Relaxed point defects in Ag40AlAu15 (P1)

Each is one defect in a periodic cell, named by the atoms that it adds and removes. Nearby atoms may have rearranged, and its site needn't be the most stable one. Unless it was free, the lattice is the bulk crystal's, which may come from another functional.

Au in place of one Ag atom (Ag39AlAu16), relaxed in PBEsol:
56
Lattice="-6.0027 2.4768 -7.4338 0 9.9071 0 12.7306 4.9535 -0.015" pbc="T T T"
Ag -1.459 4.124 -7.175
Ag 4.891 6.6 -7.173
Ag -1.467 9.07 -7.178
Ag 4.889 11.56 -7.185
Au -5.125 5.75 -6.612
Au 1.244 8.255 -6.64
Au -5.135 10.809 -6.618
Au 1.245 13.207 -6.644
Ag -2.44 6.607 -6.116
Ag 3.93 9.072 -6.109
Ag -2.416 11.552 -6.117
Ag 3.928 14.041 -6.117
Ag 0.266 5.778 -5.58
Al 6.644 8.3 -5.587
Ag 0.276 10.731 -5.581
Ag 6.635 13.231 -5.591
Ag -3.387 4.112 -5.053
Ag 2.964 6.597 -5.043
Ag -3.384 9.088 -5.046
Ag 2.979 11.559 -5.047
Au -0.7 3.302 -4.514
Au 5.679 5.852 -4.541
Au -0.704 8.254 -4.521
Au 5.665 10.706 -4.548
Ag 2.011 4.117 -3.986
Ag 8.387 6.598 -4
Ag 2.006 9.078 -3.983
Ag 8.381 11.561 -3.996
Ag -1.652 5.777 -3.454
Ag 4.704 8.264 -3.467
Ag 4.722 13.229 -3.471
Ag -1.641 10.735 -3.442
Au 7.414 9.054 -2.99
Au 1.061 6.596 -2.917
Au 1.057 11.558 -2.915
Au 7.422 14.036 -2.937
Ag 3.744 5.779 -2.399
Ag 10.12 8.243 -2.4
Ag 3.752 10.739 -2.407
Ag 10.112 13.206 -2.406
Ag 6.456 6.598 -1.862
Ag 0.092 9.073 -1.866
Ag 6.457 11.546 -1.882
Ag 0.092 4.12 -1.849
Ag 2.801 3.305 -1.326
Ag 9.168 5.772 -1.336
Ag 2.797 8.254 -1.322
Ag 9.156 10.719 -1.344
Au 5.486 4.118 -0.811
Au 11.869 6.577 -0.753
Au 5.491 9.08 -0.816
Au 11.848 11.558 -0.813
Ag 1.819 5.795 -0.256
Ag 8.194 8.256 -0.284
Ag 1.846 10.742 -0.263
Ag 8.191 13.209 -0.278

Au in place of one Al atom (Ag40Au16), relaxed in PBEsol:
56
Lattice="-6.0027 2.4768 -7.4338 0 9.9071 0 12.7306 4.9535 -0.015" pbc="T T T"
Ag -1.467 4.124 -7.175
Ag 4.898 6.6 -7.183
Ag -1.467 9.077 -7.175
Ag 4.898 11.554 -7.182
Au -5.121 5.782 -6.636
Au 1.244 8.258 -6.644
Au -5.121 10.735 -6.636
Au 1.244 13.212 -6.644
Ag -2.436 6.608 -6.113
Ag 3.929 9.084 -6.12
Ag -2.436 11.561 -6.113
Ag 3.929 14.038 -6.12
Ag 0.272 5.781 -5.582
Ag 6.637 8.258 -5.59
Ag 0.272 10.735 -5.582
Ag 6.637 13.212 -5.59
Ag -3.384 4.13 -5.042
Ag 2.981 6.607 -5.05
Ag -3.384 9.084 -5.042
Ag 2.981 11.561 -5.05
Au -0.699 3.303 -4.521
Au 5.666 5.78 -4.528
Au -0.699 8.256 -4.521
Au 5.666 10.733 -4.528
Ag 2.014 4.123 -3.988
Ag 8.379 6.6 -3.995
Ag 2.014 9.077 -3.988
Ag 8.379 11.554 -3.995
Ag -1.649 5.783 -3.455
Ag 4.716 8.26 -3.463
Ag -1.649 10.736 -3.455
Ag 4.716 13.213 -3.463
Au 1.063 6.603 -2.922
Au 7.429 9.08 -2.93
Au 1.063 11.557 -2.922
Au 7.429 14.034 -2.93
Ag 3.749 5.776 -2.401
Ag 10.114 8.252 -2.409
Ag 3.749 10.729 -2.401
Ag 10.114 13.206 -2.409
Ag 0.093 4.125 -1.861
Ag 6.458 6.602 -1.869
Ag 0.093 9.078 -1.861
Ag 6.458 11.555 -1.869
Ag 2.801 3.298 -1.33
Ag 9.166 5.775 -1.338
Ag 2.801 8.252 -1.33
Ag 9.166 10.728 -1.338
Au 5.486 4.124 -0.807
Au 11.851 6.601 -0.814
Au 5.486 9.078 -0.807
Au 11.851 11.555 -0.814
Ag 1.832 5.782 -0.268
Ag 8.197 8.259 -0.276
Ag 1.832 10.736 -0.268
Ag 8.197 13.213 -0.276

One Ag vacancy (Ag39AlAu15), relaxed in PBEsol:
55
Lattice="-6.0027 2.4768 -7.4338 0 9.9071 0 12.7306 4.9535 -0.015" pbc="T T T"
Ag -1.465 4.133 -7.174
Ag 4.886 6.599 -7.178
Ag -1.464 9.073 -7.171
Ag 4.928 11.556 -7.17
Au 1.245 8.255 -6.635
Au -5.128 10.804 -6.613
Au 1.246 13.208 -6.648
Ag -2.457 6.601 -6.13
Ag 3.926 9.08 -6.112
Ag -2.417 11.568 -6.115
Ag 3.935 14.039 -6.113
Ag 0.269 5.776 -5.578
Al 6.641 8.296 -5.598
Ag 0.284 10.737 -5.573
Ag 6.652 13.208 -5.6
Ag -3.417 4.14 -5.072
Ag -3.38 9.081 -5.051
Ag 2.963 6.599 -5.037
Ag 2.992 11.555 -5.041
Au 5.729 10.679 -4.618
Au -0.699 3.304 -4.515
Au 5.682 5.875 -4.54
Au -0.699 8.255 -4.511
Ag 2.014 4.114 -3.977
Ag 8.407 6.6 -3.993
Ag 2.001 9.082 -3.972
Ag 8.373 11.556 -4.042
Ag -1.659 5.773 -3.463
Ag 4.693 8.282 -3.456
Ag 4.741 13.213 -3.492
Ag -1.63 10.738 -3.433
Au 7.419 9.062 -3.013
Au 1.058 6.591 -2.904
Au 1.059 11.57 -2.882
Au 7.426 14.036 -2.945
Ag 3.747 5.768 -2.4
Ag 10.138 8.24 -2.386
Ag 3.748 10.75 -2.393
Ag 10.115 13.202 -2.409
Ag 6.462 6.603 -1.865
Ag 6.464 11.544 -1.899
Ag 0.109 4.112 -1.813
Ag 0.091 9.083 -1.847
Ag 2.796 3.312 -1.31
Ag 9.174 5.775 -1.336
Ag 2.799 8.262 -1.314
Ag 9.162 10.716 -1.347
Au 5.489 4.117 -0.819
Au 5.497 9.084 -0.817
Au 11.856 11.544 -0.806
Au 11.913 6.609 -0.681
Ag 8.198 8.26 -0.291
Ag 8.192 13.208 -0.281
Ag 1.82 0.894 -0.216
Ag 1.825 5.78 -0.247

One Al vacancy (Ag40Au15), relaxed in PBEsol:
55
Lattice="-6.0027 2.4768 -7.4338 0 9.9071 0 12.7306 4.9535 -0.015" pbc="T T T"
Ag -1.453 4.117 -7.185
Ag 4.904 6.608 -7.179
Ag -1.463 9.083 -7.172
Ag 4.89 11.558 -7.198
Au 1.247 13.204 -6.662
Au -5.124 5.779 -6.614
Au 1.251 8.261 -6.649
Au -5.119 10.744 -6.625
Ag -2.436 6.6 -6.104
Ag 3.942 9.094 -6.115
Ag -2.446 11.57 -6.096
Ag 3.937 14.045 -6.117
Ag 0.278 5.783 -5.579
Ag 6.654 8.273 -5.555
Ag 0.274 10.737 -5.585
Ag 6.638 13.215 -5.583
Ag 2.981 11.567 -5.052
Ag -3.394 4.131 -5.019
Ag 2.992 6.618 -5.05
Ag -3.382 9.083 -5.035
Au -0.697 3.309 -4.521
Au 5.678 5.802 -4.514
Au -0.694 8.262 -4.52
Au 5.68 10.732 -4.518
Ag 2.018 4.127 -3.994
Ag 8.366 6.627 -3.974
Ag 2.024 9.082 -3.987
Ag 8.366 11.52 -3.978
Ag -1.654 10.742 -3.452
Ag 4.724 13.214 -3.456
Ag -1.656 5.78 -3.444
Ag 4.769 8.284 -3.443
Au 1.068 6.609 -2.923
Au 1.069 11.56 -2.92
Au 7.427 14.03 -2.921
Ag 3.759 5.785 -2.401
Ag 10.088 8.262 -2.421
Ag 3.759 10.729 -2.401
Ag 10.112 13.198 -2.407
Ag 0.1 4.128 -1.856
Ag 6.471 6.63 -1.872
Ag 0.095 9.084 -1.86
Ag 6.479 11.499 -1.895
Ag 9.15 10.717 -1.35
Ag 2.801 3.306 -1.324
Ag 9.168 5.786 -1.339
Ag 2.809 8.261 -1.327
Au 5.486 4.12 -0.803
Au 11.855 6.609 -0.812
Au 5.507 9.074 -0.822
Au 11.857 11.559 -0.808
Ag 1.834 5.789 -0.261
Ag 8.184 8.268 -0.309
Ag 1.833 10.742 -0.259
Ag 8.197 13.207 -0.28
